Relaxed crystal structures

CaIn2As2 (P63/mmc), relaxed in r2SCAN+rVV10:
{"group": "P6_3/mmc", "cell": {"a": 4.155, "c": 17.698}, "sites": [["Ca", "2a", 0, 0, 0], ["In", "4f", "1/3", "2/3", 0.1714], ["As", "4f", "1/3", "2/3", 0.6025]]}

BaIn2Sb2 (P63/mmc), relaxed in r2SCAN+rVV10:
{"group": "P6_3/mmc", "cell": {"a": 4.61, "c": 19.188}, "sites": [["Ba", "2a", 0, 0, 0], ["In", "4f", "1/3", "2/3", 0.1773], ["Sb", "4f", "1/3", "2/3", 0.6172]]}

HgIn2Te2 (C2/m), relaxed in r2SCAN+rVV10:
{"group": "C2/m", "cell": {"a": 7.394, "b": 4.261, "c": 11.514, "beta": 95.07}, "sites": [["Hg", "2a", 0, 0, 0], ["In", "4i", 0.1327, 0, 0.2291], ["Te", "4i", 0.8132, 0, 0.353]]}

In2Te2Se (Imm2), relaxed in r2SCAN+rVV10:
{"group": "Imm2", "cell": {"a": 4.36, "b": 12.89, "c": 6.014}, "sites": [["In", "4d", 0, 0.3461, 0], ["Se", "2b", 0, 0.5, 0.7364], ["Te", "4d", 0, 0.1479, 0.8033]]}

BiIn2Te2 (R-3m), relaxed in r2SCAN+rVV10:
{"group": "R-3m", "cell": {"a": 4.326, "c": 67.291}, "sites": [["Bi", "6c", 0, 0, 0.3208], ["Te", "6c", 0, 0, 0.0592], ["In", "6c", 0, 0, 0.2536], ["In", "6c", 0, 0, 0.2123], ["Te", "6c", 0, 0, 0.1415]]}

In2Po2Te (Imm2), relaxed in r2SCAN+rVV10:
{"group": "Imm2", "cell": {"a": 4.484, "b": 13.326, "c": 6.303}, "sites": [["In", "4d", 0, 0.3403, 0], ["Te", "2b", 0, 0.5, 0.7229], ["Po", "4d", 0, 0.1437, 0.8]]}

BiIn2Te2 (P-3m1), relaxed in r2SCAN+rVV10:
{"group": "P-3m1", "cell": {"a": 4.31, "c": 22.71}, "sites": [["Bi", "2d", "1/3", "2/3", 0.0376], ["Te", "2d", "1/3", "2/3", 0.8195], ["In", "2d", "1/3", "2/3", 0.2419], ["In", "2d", "1/3", "2/3", 0.3644], ["Te", "2d", "1/3", "2/3", 0.5748]]}

In2BiPo2 (P-3m1), relaxed in r2SCAN+rVV10:
{"group": "P-3m1", "cell": {"a": 4.401, "c": 22.767}, "sites": [["Bi", "2d", "1/3", "2/3", 0.0368], ["Po", "2d", "1/3", "2/3", 0.8243], ["In", "2d", "1/3", "2/3", 0.2403], ["In", "2d", "1/3", "2/3", 0.3625], ["Po", "2d", "1/3", "2/3", 0.5734]]}

In2SbPo2 (P-3m1), relaxed in r2SCAN+rVV10:
{"group": "P-3m1", "cell": {"a": 4.35, "c": 22.815}, "sites": [["Sb", "2d", "1/3", "2/3", 0.0335], ["Po", "2d", "1/3", "2/3", 0.826], ["In", "2d", "1/3", "2/3", 0.2394], ["In", "2d", "1/3", "2/3", 0.3611], ["Po", "2d", "1/3", "2/3", 0.5737]]}

In2Po2Te (Cc), relaxed in r2SCAN+rVV10:
{"group": "Cc", "cell": {"a": 7.712, "b": 13.319, "c": 7.758, "beta": 109.39}, "sites": [["In", "4a", 0, 0.4095, 0], ["In", "4a", -0.0317, 0.751, -0.0082], ["Po", "4a", 0.3067, 0.075, 0.1054], ["Po", "4a", 0.3657, 0.7188, 0.0985], ["Te", "4a", 0.3762, 0.4196, 0.151]]}

In2Po2Se (Cc), relaxed in r2SCAN+rVV10:
{"group": "Cc", "cell": {"a": 7.562, "b": 12.942, "c": 7.697, "beta": 109.96}, "sites": [["In", "4a", 0, 0.4054, 0], ["In", "4a", 0.9489, 0.7559, 0.9862], ["Po", "4a", 0.2952, 0.0721, 0.1029], ["Po", "4a", 0.3497, 0.7114, 0.0911], ["Se", "4a", 0.358, 0.4137, 0.1394]]}

BiIn2Te2 (R-3m), relaxed in r2SCAN+rVV10:
{"group": "R-3m", "cell": {"a": 4.354, "c": 65.422}, "sites": [["Bi", "6c", 0, 0, 0.3205], ["Te", "6c", 0, 0, 0.0577], ["In", "6c", 0, 0, 0.4118], ["In", "6c", 0, 0, 0.4544], ["Te", "6c", 0, 0, 0.1418]]}

In2Po2Te (Cc), relaxed in r2SCAN+rVV10:
{"group": "Cc", "cell": {"a": 13.283, "b": 7.712, "c": 8.564, "beta": 120.47}, "sites": [["In", "4a", 0.3333, 0.0619, 0], ["In", "4a", 0.6727, 0.0908, -0.0012], ["Te", "4a", 0.1148, 0.086, 0.3433], ["Po", "4a", 0.474, 0.1389, 0.3897], ["Po", "4a", 0.8277, 0.0764, 0.39]]}

In2Po2Te (R3m), relaxed in r2SCAN+rVV10:
{"group": "R3m", "cell": {"a": 4.428, "c": 31.565}, "sites": [["Po", "3a", 0, 0, 0], ["In", "3a", 0, 0, 0.7113], ["Te", "3a", 0, 0, 0.7985], ["In", "3a", 0, 0, 0.5192], ["Po", "3a", 0, 0, 0.2359]]}
